Relaxed structures from a DFT study of N on O's site in amorphous In-Ga-Zn oxide (In:Ga:Zn = 2:2:1)

They can include metastable forms and reference structures, such as a clean host or a free molecule. Learned potentials proposed many of the starting structures, and made any amorphous part.

A periodic cell (Ga28In28NO97Zn14, charge +1), relaxed in r2SCAN:
168
Lattice="12.8371 0 0 0 12.8371 0 0 0 12.8371" pbc="T T T"
O 6.626 9.484 0.095
O 6.222 1.537 0.209
O 0.349 0.113 0.406
Ga 7.854 0.688 0.393
Ga 10.999 9.026 0.386
O 4.66 11.484 0.372
Ga 11.585 12.012 0.418
O 9.15 1.912 0.588
In 5.704 3.535 0.699
O 2.621 5.044 0.692
O 6.703 6.712 0.73
O 9.208 8.958 0.804
Ga 1.296 9.948 0.761
Ga 2.559 3.233 1.148
O 12.302 10.285 1.115
In 8.084 10.709 1.071
O 9.35 4.998 1.2
In 1.045 6.358 1.198
O 1.869 8.317 1.315
O 12.48 4.718 1.494
In 5.385 8.132 1.524
O 3.287 0.647 1.615
O 10.216 12.212 1.56
O 11.477 7.674 1.693
Ga 7.728 5.663 1.824
Ga 1.411 0.285 1.936
O 2.088 11.212 1.851
O 7.377 12.481 1.906
Zn 10.888 5.791 2.058
Ga 3.932 11.264 2.088
O 7.066 3.95 2.195
O 1.426 2.336 2.322
In 9.302 3.037 2.266
O 4.21 3.452 2.39
O 11.25 2.361 2.587
O 4.206 6.734 2.748
O 7.277 9.531 2.742
Ga 12.764 3.327 2.814
O 4.385 9.531 2.769
N 11.119 8.518 2.92
In 9.001 8.416 3.091
Zn 12.209 10.28 3.112
In 4.385 1.391 3.202
In 10.87 0.353 3.289
O 1.11 6.578 3.296
O 7.996 6.648 3.311
In 2.637 8.142 3.267
O 0.205 12.751 3.311
Ga 4.188 5.042 3.466
O 4.74 12.029 3.631
Ga 7.456 0.203 3.669
O 8.989 1.232 3.758
O 6.327 1.73 3.792
O 10.858 5.929 3.968
O 8.739 3.889 4.138
O 0.84 9.364 4.054
Ga 6.865 3.516 4.154
O 10.888 11.217 4.171
In 6.002 10.199 4.276
In 12.264 7.553 4.428
O 5.748 4.936 4.456
O 0.1 3.835 4.572
O 2.956 4.569 4.73
Zn 6.721 6.573 4.773
Zn 1.262 5.417 4.918
O 7.418 11.66 4.894
O 3.385 1.26 4.973
Ga 9.796 5.12 5.167
O 5.977 8.24 5.234
O 2.969 8.439 5.311
O 8.987 8.747 5.295
In 0.541 0.114 5.352
O 11.376 1.164 5.402
Ga 10.236 10.114 5.43
Zn 9.107 2.28 5.465
Ga 1.651 9.72 5.65
O 2.035 11.555 5.731
In 4.022 12.353 5.916
In 2.715 2.943 5.97
Ga 12.201 2.899 6.02
O 7.065 3.076 6.047
O 0.566 6.819 5.982
O 8.186 5.92 6.099
O 11.62 9.084 6.146
O 10.407 3.652 6.175
Ga 4.522 8.534 6.248
O 0.972 1.884 6.335
O 4.73 10.421 6.274
Ga 9.152 7.487 6.65
Ga 10.666 0.177 6.846
O 8.825 0.921 6.848
O 10.657 6.399 6.788
O 9.792 11.28 6.811
O 5.879 0.107 6.922
Ga 6.062 1.887 7.062
In 7.72 11.846 7.082
O 12.409 12.062 7.103
O 4.327 2.463 7.423
O 1.385 9.59 7.474
In 7.391 4.551 7.604
In 12.443 7.57 7.598
O 12.528 3.8 7.681
O 2.49 4.273 7.681
Zn 11.442 10.442 7.774
Zn 1.463 11.598 7.944
O 4.211 8.145 8.016
O 6.781 10.168 7.999
O 3.37 12.318 8.125
In 10.8 4.75 8.186
O 5.566 5.353 8.216
O 10.955 1.246 8.379
Ga 4.199 4.149 8.367
O 8.793 7.89 8.374
In 4.76 10.603 8.547
O 6.843 2.577 8.601
Ga 2.475 8.56 8.61
Ga 1.139 3.529 8.739
O 9.025 3.994 8.75
In 8.894 1.72 8.849
O 1.255 7.304 8.989
O 11.662 8.959 8.973
Ga 7.536 9.016 9.173
O 8.257 12.324 9.274
In 3.563 1.236 9.353
O 1.528 1.877 9.447
O 11.644 6.254 9.426
Ga 11.853 0.12 9.513
Zn 5.079 6.843 9.509
O 10.819 11.424 9.481
O 3.126 9.874 9.706
O 0.585 11.889 9.753
O 4.162 3.349 10.025
In 10.212 7.748 10.091
O 6.425 7.995 10.218
O 1.062 4.57 10.26
Ga 0.461 6.31 10.318
O 5.351 0.914 10.517
O 8.743 9.517 10.533
O 5.523 10.934 10.479
Zn 6.767 12.409 10.483
Ga 9.321 11.319 10.641
In 6.448 2.716 10.677
O 3.659 6.268 10.659
In 12.307 10.116 10.656
O 8.409 1.831 10.832
Zn 2.327 11.26 10.76
O 11.683 0.978 11.149
O 2.779 0.219 11.229
O 9.009 6.587 11.314
In 2.883 4.463 11.419
In 0.924 1.223 11.467
O 10.729 3.917 11.618
O 11.537 8.367 11.624
Zn 10.135 2.089 11.726
Zn 2.847 7.611 11.835
O 1.262 10.04 11.783
O 6.946 4.236 11.967
Zn 9.001 4.768 11.954
O 1.071 6.795 11.956
In 7.636 7.904 12.018
Ga 5.124 10.095 12.027
O 10.774 10.969 11.966
O 8.093 12.023 12.083
In 4.382 0.639 12.525
O 1.226 3.008 12.463
Zn 12.359 3.884 12.482
O 4.177 8.653 12.624
O 3.884 2.837 12.652

A periodic cell (Ga28In28NO97Zn14, charge +1), relaxed in HSE06:
168
Lattice="12.8371 0 0 0 12.8371 0 0 0 12.8371" pbc="T T T"
O 6.578 9.437 0.119
O 6.208 1.49 0.254
O 0.393 0.104 0.396
Ga 7.856 0.67 0.43
Ga 10.975 9.054 0.376
O 4.649 11.476 0.372
Ga 11.616 12.029 0.403
O 9.101 1.943 0.594
In 5.718 3.488 0.705
O 2.624 5.032 0.667
O 6.679 6.702 0.723
O 9.192 8.978 0.798
Ga 1.288 9.943 0.759
Ga 2.574 3.226 1.142
O 12.3 10.287 1.113
In 8.018 10.679 1.067
O 9.337 5.011 1.224
In 1.079 6.352 1.19
O 1.866 8.316 1.323
In 5.252 8.036 1.438
O 12.492 4.743 1.491
O 10.283 12.304 1.548
O 3.289 0.655 1.626
O 11.447 7.71 1.699
Ga 7.709 5.671 1.832
O 2.096 11.201 1.845
Ga 1.424 0.284 1.938
O 7.418 12.466 1.934
Zn 10.895 5.813 2.052
Ga 3.933 11.22 2.084
O 7.048 3.964 2.196
O 1.418 2.354 2.297
In 9.3 3.046 2.27
O 4.211 3.433 2.393
O 11.243 2.396 2.598
O 4.147 6.699 2.728
O 4.41 9.484 2.725
Ga 12.768 3.345 2.804
O 7.373 9.622 2.8
N 11.109 8.507 2.915
In 9.011 8.428 3.107
Zn 12.178 10.268 3.106
In 4.413 1.356 3.197
In 10.897 0.379 3.289
O 1.097 6.589 3.286
O 7.973 6.683 3.296
In 2.615 8.141 3.274
O 0.228 12.794 3.325
Ga 4.184 5.015 3.469
O 4.731 11.982 3.623
Ga 7.488 0.199 3.689
O 9.012 1.232 3.775
O 6.347 1.724 3.768
O 10.837 5.954 3.968
O 8.723 3.89 4.13
O 0.83 9.373 4.056
Ga 6.856 3.514 4.152
O 10.889 11.238 4.172
In 6.017 10.202 4.255
O 5.75 4.946 4.446
In 12.259 7.561 4.422
O 0.092 3.858 4.557
O 2.956 4.561 4.739
Zn 6.722 6.59 4.775
Zn 1.263 5.425 4.912
O 7.38 11.684 4.933
O 3.483 1.271 4.996
Ga 9.782 5.121 5.147
O 5.964 8.266 5.222
O 2.981 8.485 5.287
O 9.011 8.75 5.306
In 0.533 0.114 5.36
O 11.385 1.175 5.422
Ga 10.242 10.132 5.432
Zn 9.119 2.283 5.473
Ga 1.655 9.749 5.635
O 2.042 11.581 5.733
In 4.034 12.356 5.946
In 2.749 2.933 5.969
Ga 12.216 2.908 5.998
O 7.054 3.073 6.046
O 0.553 6.834 5.972
O 10.419 3.671 6.148
O 8.198 5.928 6.101
O 11.617 9.099 6.15
Ga 4.519 8.557 6.249
O 0.998 1.897 6.281
O 4.712 10.433 6.328
Ga 9.167 7.493 6.657
O 10.67 6.417 6.802
O 9.79 11.294 6.81
Ga 10.673 0.182 6.861
O 8.832 0.929 6.867
O 5.886 0.107 6.964
Ga 6.067 1.886 7.078
In 7.722 11.851 7.105
O 12.41 12.062 7.094
O 4.338 2.461 7.436
O 1.388 9.597 7.453
In 7.397 4.542 7.592
In 12.442 7.589 7.589
O 12.52 3.762 7.684
O 2.498 4.25 7.675
Zn 11.433 10.444 7.781
Zn 1.462 11.602 7.942
O 4.189 8.096 7.989
O 6.781 10.179 8.025
O 3.372 12.337 8.142
In 10.814 4.76 8.154
O 5.58 5.326 8.216
O 10.951 1.217 8.41
Ga 4.202 4.14 8.373
O 8.799 7.898 8.378
O 6.856 2.585 8.606
Ga 2.476 8.563 8.574
In 4.764 10.634 8.559
Ga 1.144 3.517 8.73
O 9.046 3.99 8.698
In 8.905 1.729 8.847
O 1.242 7.328 8.988
O 11.659 8.95 8.976
Ga 7.537 9.011 9.179
O 8.262 12.313 9.295
In 3.567 1.241 9.372
O 11.638 6.242 9.427
Ga 11.839 0.099 9.548
O 1.536 1.873 9.453
Zn 5.082 6.834 9.489
O 10.815 11.404 9.499
O 3.126 9.877 9.671
O 0.571 11.869 9.748
O 4.15 3.338 10.023
In 10.21 7.734 10.092
O 1.081 4.573 10.237
O 6.429 7.984 10.216
Ga 0.461 6.3 10.297
O 5.356 0.925 10.535
O 8.731 9.507 10.546
O 5.513 10.94 10.491
Zn 6.771 12.412 10.501
O 3.66 6.237 10.638
In 6.466 2.705 10.671
In 12.297 10.099 10.658
Zn 2.307 11.251 10.745
Ga 9.315 11.302 10.655
O 8.42 1.828 10.816
O 2.783 0.213 11.227
O 11.697 0.958 11.179
O 8.997 6.593 11.317
In 2.885 4.444 11.409
In 0.937 1.226 11.467
O 11.509 8.375 11.623
Zn 10.129 2.078 11.747
O 10.728 3.9 11.657
Zn 2.817 7.594 11.756
O 1.247 10.037 11.781
O 1.048 6.784 11.946
O 6.933 4.198 11.975
Zn 9.016 4.779 11.978
In 7.622 7.896 12.019
Ga 5.111 10.093 12.029
O 10.783 10.971 11.975
O 8.087 12.01 12.109
O 1.238 3.008 12.441
In 4.372 0.63 12.533
Zn 12.372 3.892 12.494
O 4.131 8.648 12.565
O 3.897 2.827 12.655

A periodic cell (Ga28In28NO97Zn14, net moment 1 μB), relaxed in r2SCAN:
168
Lattice="12.8371 0 0 0 12.8371 0 0 0 12.8371" pbc="T T T"
O 6.782 9.5 0.075
O 6.205 1.549 0.244
O 0.241 0.127 0.414
Ga 7.816 0.668 0.366
O 4.671 11.482 0.374
O 9.232 1.761 0.597
O 2.556 5.057 0.586
Ga 11.135 8.759 0.642
Ga 11.554 11.915 0.577
In 5.68 3.561 0.686
O 6.676 6.676 0.729
Ga 1.288 9.939 0.805
Ga 2.528 3.25 1.075
In 0.982 6.416 1.058
O 9.36 8.892 1.095
In 8.241 10.676 1.107
O 9.305 4.968 1.188
O 1.98 8.329 1.248
O 12.292 10.209 1.288
O 12.501 4.642 1.438
O 3.272 0.722 1.545
O 11.898 7.359 1.567
In 5.508 8.179 1.632
Ga 7.715 5.663 1.841
O 2.076 11.269 1.821
O 10.248 12.004 1.829
Ga 1.413 0.375 1.862
Zn 10.899 5.737 1.91
O 7.402 12.433 1.884
Ga 3.913 11.261 2.074
In 9.27 3.012 2.215
O 7.048 3.942 2.181
O 1.434 2.38 2.317
O 4.167 3.481 2.363
O 11.236 2.395 2.598
O 7.161 9.47 2.738
Ga 12.77 3.36 2.802
O 4.269 6.749 2.788
O 4.35 9.551 2.788
In 4.344 1.401 3.187
O 1.215 6.547 3.186
In 2.675 8.149 3.247
Zn 12.508 10.76 3.238
O 7.839 6.668 3.333
In 8.904 8.403 3.269
O 0.276 12.822 3.26
In 10.866 0.46 3.352
Ga 4.143 5.047 3.466
Ga 7.43 0.212 3.63
O 4.694 12.059 3.594
O 8.947 1.274 3.735
N 10.796 9.151 3.691
O 6.299 1.733 3.752
O 10.637 6.185 3.826
In 12.296 7.616 3.899
O 0.858 9.389 3.905
Ga 6.854 3.511 4.13
O 8.732 3.927 4.093
In 5.941 10.229 4.29
O 12.824 3.983 4.534
O 5.692 4.883 4.477
O 11.41 11.66 4.634
O 2.889 4.601 4.727
Zn 6.596 6.548 4.824
O 7.415 11.651 4.831
Zn 1.224 5.528 4.91
O 3.378 1.251 4.976
Ga 9.756 5.222 5.086
O 5.877 8.233 5.23
O 2.815 8.44 5.329
Ga 10.515 10.134 5.333
In 0.375 0.089 5.407
O 11.274 1.344 5.44
Zn 9.115 2.35 5.461
O 9.042 8.833 5.516
O 0.38 7.016 5.721
Ga 1.323 9.615 5.709
O 1.852 11.509 5.777
In 2.691 2.946 5.936
In 3.894 12.314 5.928
Ga 12.163 3.002 5.995
O 7.062 3.079 6.016
O 8.167 5.955 6.091
O 0.915 1.939 6.215
O 10.366 3.812 6.154
Ga 4.389 8.567 6.199
O 4.712 10.432 6.218
O 12.036 9.467 6.279
Ga 9.094 7.504 6.749
O 9.804 11.294 6.73
Ga 10.555 0.234 6.803
O 8.716 0.936 6.788
O 10.654 6.504 6.847
O 5.841 0.084 6.855
Ga 6.063 1.856 7.007
In 7.702 11.816 7.013
O 4.321 2.445 7.387
O 12.376 12.303 7.386
In 12.415 7.654 7.498
In 7.392 4.546 7.57
O 1.512 9.616 7.577
O 12.512 3.848 7.675
O 2.485 4.269 7.654
Zn 11.357 10.516 7.86
O 4.222 8.203 8.004
O 6.768 10.168 7.995
Zn 1.446 11.568 7.982
O 5.555 5.355 8.146
In 10.773 4.81 8.192
O 3.382 12.237 8.154
O 10.818 1.341 8.313
Ga 4.204 4.132 8.312
O 8.741 7.817 8.487
O 6.813 2.576 8.564
In 4.735 10.501 8.578
Ga 1.133 3.523 8.716
Ga 2.474 8.498 8.681
In 8.83 1.72 8.843
O 8.997 4.03 8.758
O 1.254 7.176 8.788
O 11.665 8.967 9.024
Ga 7.555 9.06 9.197
O 8.238 12.348 9.242
Ga 11.899 0.178 9.297
In 3.576 1.208 9.326
O 1.559 1.857 9.365
Zn 5.09 6.851 9.422
O 11.617 6.246 9.501
O 10.807 11.493 9.493
O 0.611 11.91 9.817
O 3.161 9.719 9.874
O 4.192 3.361 9.983
Ga 0.495 6.313 10.235
In 10.237 7.781 10.16
O 6.388 8.027 10.188
O 1.075 4.555 10.25
Zn 6.753 12.408 10.447
O 5.35 0.925 10.51
O 8.763 9.573 10.529
O 5.523 10.929 10.486
In 6.414 2.747 10.643
O 3.68 6.3 10.591
In 12.226 10.224 10.734
Ga 9.313 11.391 10.653
O 8.364 1.848 10.844
Zn 2.334 11.205 10.771
O 11.728 1.126 10.907
O 2.798 0.19 11.207
In 0.901 1.117 11.393
In 2.915 4.491 11.358
O 9.021 6.598 11.371
Zn 10.146 2.034 11.672
O 10.702 3.881 11.668
O 11.465 8.502 11.717
O 1.141 6.925 11.814
Zn 2.957 7.661 11.838
O 6.933 4.248 11.948
Zn 8.99 4.747 11.928
O 1.172 10.147 11.856
In 7.524 7.807 11.968
O 10.734 11.187 11.986
Ga 5.223 10.097 12.066
O 8.065 12.018 12.075
O 1.235 2.897 12.42
Zn 12.376 3.777 12.448
In 4.383 0.644 12.505
O 3.899 2.879 12.601
O 4.358 8.602 12.655

A periodic cell (Ga28In28NO97Zn14, net moment 1 μB), relaxed in HSE06:
168
Lattice="12.8371 0 0 0 12.8371 0 0 0 12.8371" pbc="T T T"
O 6.774 9.459 0.04
O 6.189 1.509 0.286
O 0.264 0.139 0.407
Ga 7.812 0.651 0.39
O 4.66 11.472 0.371
O 9.192 1.785 0.597
O 2.546 5.067 0.57
Ga 11.571 11.931 0.565
In 5.691 3.523 0.692
Ga 11.13 8.778 0.661
O 6.662 6.673 0.757
Ga 1.281 9.937 0.79
Ga 2.536 3.27 1.071
In 0.972 6.425 1.062
In 8.187 10.646 1.068
O 9.3 4.97 1.211
O 1.971 8.331 1.248
O 9.376 8.952 1.154
O 12.297 10.222 1.285
O 12.508 4.652 1.446
O 3.283 0.704 1.561
O 11.891 7.368 1.567
In 5.477 8.169 1.632
O 2.063 11.265 1.812
O 10.301 12.072 1.823
Ga 1.418 0.392 1.858
Ga 7.712 5.662 1.861
Zn 10.902 5.744 1.926
O 7.435 12.4 1.897
Ga 3.896 11.26 2.069
In 9.274 3.008 2.217
O 7.039 3.946 2.179
O 1.434 2.392 2.289
O 4.17 3.477 2.367
O 11.235 2.414 2.615
O 7.118 9.457 2.726
Ga 12.777 3.367 2.804
O 4.253 6.746 2.788
O 4.331 9.546 2.774
In 4.359 1.387 3.186
O 1.205 6.562 3.183
In 2.664 8.148 3.24
Zn 12.577 10.81 3.222
O 0.308 0.014 3.277
O 7.88 6.671 3.344
In 8.868 8.445 3.284
In 10.888 0.474 3.359
Ga 4.152 5.043 3.471
Ga 7.451 0.2 3.634
O 4.687 12.045 3.586
O 8.96 1.262 3.743
O 6.312 1.72 3.728
N 10.774 9.11 3.719
O 10.681 6.144 3.846
In 12.293 7.615 3.914
O 0.849 9.392 3.909
Ga 6.848 3.499 4.124
O 8.721 3.909 4.083
In 5.915 10.236 4.277
O 0.023 3.969 4.537
O 5.711 4.895 4.461
O 11.432 11.659 4.616
O 2.904 4.601 4.737
Zn 6.617 6.561 4.824
O 7.391 11.642 4.832
Zn 1.231 5.535 4.906
O 3.434 1.263 4.988
Ga 9.739 5.202 5.06
O 5.867 8.245 5.217
O 2.824 8.464 5.307
Ga 10.535 10.142 5.33
In 0.368 0.088 5.421
O 11.278 1.343 5.453
Zn 9.13 2.344 5.462
O 9.054 8.832 5.528
O 0.39 7.031 5.723
Ga 1.338 9.63 5.696
O 1.858 11.526 5.779
In 2.698 2.94 5.929
In 3.899 12.325 5.948
Ga 12.174 3.004 5.991
O 7.049 3.075 6.013
O 10.382 3.822 6.133
O 8.196 5.952 6.095
O 0.928 1.936 6.196
Ga 4.386 8.578 6.193
O 4.702 10.441 6.225
O 12.033 9.48 6.291
O 9.801 11.307 6.713
Ga 10.557 0.234 6.816
O 8.716 0.936 6.795
Ga 9.12 7.504 6.756
O 5.854 0.085 6.856
O 10.685 6.532 6.895
Ga 6.064 1.854 7.014
In 7.703 11.816 7.008
O 4.323 2.429 7.394
O 12.372 12.309 7.383
In 12.426 7.688 7.491
O 2.494 4.248 7.645
In 7.398 4.536 7.555
O 1.506 9.616 7.556
O 12.503 3.825 7.685
Zn 11.345 10.515 7.865
O 4.2 8.185 7.984
O 6.761 10.184 8.004
Zn 1.446 11.568 7.975
O 5.561 5.325 8.135
In 10.787 4.828 8.185
O 3.393 12.252 8.157
O 10.807 1.32 8.33
Ga 4.207 4.108 8.309
O 8.741 7.821 8.488
O 6.816 2.581 8.563
In 4.736 10.517 8.579
Ga 1.139 3.522 8.711
O 9.014 4.022 8.705
Ga 2.466 8.509 8.663
In 8.829 1.72 8.835
O 1.231 7.204 8.802
O 11.657 8.958 9.038
Ga 7.557 9.063 9.188
O 8.236 12.348 9.249
Ga 11.895 0.167 9.31
In 3.576 1.21 9.34
O 1.573 1.865 9.372
Zn 5.066 6.837 9.38
O 10.805 11.488 9.491
O 11.592 6.22 9.56
O 3.155 9.746 9.831
O 0.603 11.898 9.802
O 4.189 3.351 9.982
O 6.374 8.012 10.147
O 1.101 4.57 10.227
Ga 0.484 6.312 10.237
In 10.222 7.778 10.174
O 5.349 0.932 10.527
O 8.758 9.58 10.511
O 5.514 10.925 10.489
Zn 6.75 12.403 10.455
In 6.421 2.742 10.632
O 3.695 6.275 10.599
Ga 9.309 11.385 10.646
In 12.209 10.217 10.737
O 8.365 1.853 10.823
Zn 2.31 11.21 10.761
O 11.744 1.127 10.909
O 2.794 0.197 11.21
In 0.908 1.137 11.391
In 2.915 4.476 11.352
O 8.984 6.606 11.374
Zn 10.139 2.028 11.671
O 10.7 3.866 11.705
O 11.423 8.524 11.731
O 1.125 6.916 11.82
O 1.155 10.145 11.845
Zn 2.963 7.609 11.851
In 7.423 7.732 11.931
O 6.912 4.221 11.953
Zn 9.008 4.761 11.953
O 10.746 11.22 11.97
Ga 5.213 10.091 12.065
O 8.06 12.013 12.085
O 1.246 2.912 12.402
In 4.373 0.638 12.511
Zn 12.381 3.785 12.469
O 3.905 2.877 12.612
O 4.36 8.585 12.647

A periodic cell (Ga28In28NO97Zn14, charge -1), relaxed in r2SCAN:
168
Lattice="12.8371 0 0 0 12.8371 0 0 0 12.8371" pbc="T T T"
O 6.757 9.539 0.118
O 6.201 1.544 0.271
O 0.244 0.137 0.389
Ga 7.811 0.658 0.377
O 4.676 11.497 0.368
O 9.216 1.769 0.589
O 2.543 5.052 0.6
Ga 11.123 8.754 0.633
Ga 11.561 11.923 0.556
In 5.688 3.562 0.694
O 6.715 6.709 0.741
Ga 1.295 9.949 0.783
O 9.31 8.848 0.975
Ga 2.527 3.24 1.079
In 0.968 6.419 1.069
O 9.302 4.964 1.197
O 1.972 8.334 1.242
O 12.299 10.216 1.184
In 8.258 10.672 1.152
O 12.502 4.632 1.442
O 3.257 0.762 1.529
O 11.879 7.343 1.533
In 5.499 8.178 1.62
O 2.098 11.285 1.777
O 10.248 12.001 1.806
Ga 1.402 0.358 1.857
Ga 7.728 5.685 1.862
Zn 10.903 5.728 1.919
O 7.401 12.429 1.898
Ga 3.925 11.251 2.064
In 9.262 3.01 2.217
O 7.045 3.963 2.192
O 1.429 2.382 2.32
O 4.172 3.485 2.366
O 11.227 2.393 2.588
Ga 12.764 3.35 2.807
O 4.245 6.756 2.775
O 7.206 9.46 2.763
O 4.362 9.55 2.791
In 4.346 1.399 3.175
O 1.174 6.574 3.191
Zn 12.25 10.594 3.197
O 0.243 12.832 3.234
In 10.875 0.448 3.344
In 2.643 8.167 3.251
In 8.973 8.412 3.326
O 7.885 6.674 3.361
Ga 4.139 5.057 3.464
Ga 7.428 0.215 3.64
N 10.834 9.225 3.617
O 4.691 12.064 3.581
O 8.95 1.265 3.721
O 6.3 1.738 3.746
O 10.656 6.132 3.832
In 12.237 7.653 3.934
O 0.867 9.427 3.894
Ga 6.846 3.514 4.14
O 8.725 3.907 4.106
In 5.958 10.208 4.291
O 12.831 3.966 4.539
O 5.691 4.899 4.475
O 2.881 4.606 4.72
O 11.379 11.703 4.703
Zn 6.618 6.557 4.827
O 7.396 11.657 4.839
Zn 1.204 5.531 4.887
O 3.422 1.267 4.985
Ga 9.741 5.216 5.089
O 5.853 8.222 5.219
O 2.805 8.443 5.335
Ga 10.508 10.061 5.309
In 0.361 0.054 5.365
O 11.251 1.372 5.434
Zn 9.143 2.335 5.455
O 8.961 8.84 5.579
O 0.367 7.002 5.726
Ga 1.31 9.636 5.698
O 1.87 11.523 5.782
In 2.68 2.945 5.929
In 3.903 12.314 5.926
Ga 12.167 2.986 5.998
O 7.044 3.08 6.022
O 8.162 5.941 6.108
O 0.917 1.909 6.19
O 10.368 3.822 6.165
Ga 4.378 8.565 6.204
O 4.723 10.43 6.221
O 12.064 9.475 6.288
O 9.795 11.258 6.738
Ga 10.557 0.191 6.756
O 8.708 0.915 6.765
Ga 9.068 7.506 6.779
O 5.844 0.073 6.875
O 10.643 6.523 6.868
Ga 6.06 1.847 7.008
In 7.71 11.787 7.016
O 4.323 2.449 7.396
O 12.389 12.301 7.383
In 12.424 7.659 7.496
O 2.491 4.273 7.646
In 7.394 4.537 7.582
O 1.54 9.627 7.573
O 12.517 3.83 7.677
Zn 11.35 10.508 7.846
O 4.24 8.192 8.01
O 6.774 10.148 8.017
Zn 1.449 11.579 7.971
In 10.777 4.809 8.179
O 5.569 5.36 8.187
O 3.39 12.243 8.156
O 10.81 1.316 8.273
Ga 4.207 4.141 8.316
O 8.717 7.778 8.529
O 6.818 2.567 8.562
In 4.746 10.509 8.574
Ga 1.143 3.527 8.714
Ga 2.492 8.502 8.677
In 8.836 1.703 8.822
O 9.006 4.018 8.76
O 1.263 7.188 8.795
O 11.664 8.959 9.018
Ga 7.546 9.041 9.235
O 8.239 12.342 9.244
Ga 11.896 0.172 9.269
In 3.588 1.216 9.322
O 1.571 1.86 9.352
O 11.633 6.227 9.5
Zn 5.132 6.861 9.492
O 10.81 11.485 9.477
O 0.615 11.921 9.82
O 3.184 9.725 9.866
O 4.194 3.37 9.986
In 10.254 7.761 10.15
O 1.095 4.559 10.243
Ga 0.506 6.312 10.234
O 6.411 8.039 10.284
O 5.359 0.936 10.518
O 5.525 10.945 10.487
Zn 6.762 12.415 10.463
In 6.427 2.753 10.639
O 3.681 6.315 10.612
O 8.768 9.574 10.55
Ga 9.319 11.396 10.649
In 12.235 10.225 10.728
O 8.369 1.842 10.825
Zn 2.348 11.211 10.755
O 11.727 1.145 10.87
O 2.805 0.197 11.195
In 0.899 1.117 11.369
In 2.921 4.502 11.371
O 9.047 6.595 11.381
Zn 10.142 2.032 11.662
O 10.704 3.876 11.686
O 11.467 8.511 11.699
O 1.137 6.912 11.82
O 1.208 10.114 11.82
Zn 8.994 4.755 11.945
Zn 2.937 7.682 11.851
O 6.942 4.239 11.957
O 10.741 11.222 11.954
In 7.669 7.907 12.058
Ga 5.224 10.101 12.059
O 8.065 12.02 12.079
O 1.241 2.891 12.411
In 4.379 0.653 12.504
Zn 12.378 3.766 12.463
O 3.909 2.895 12.601
O 4.332 8.632 12.666
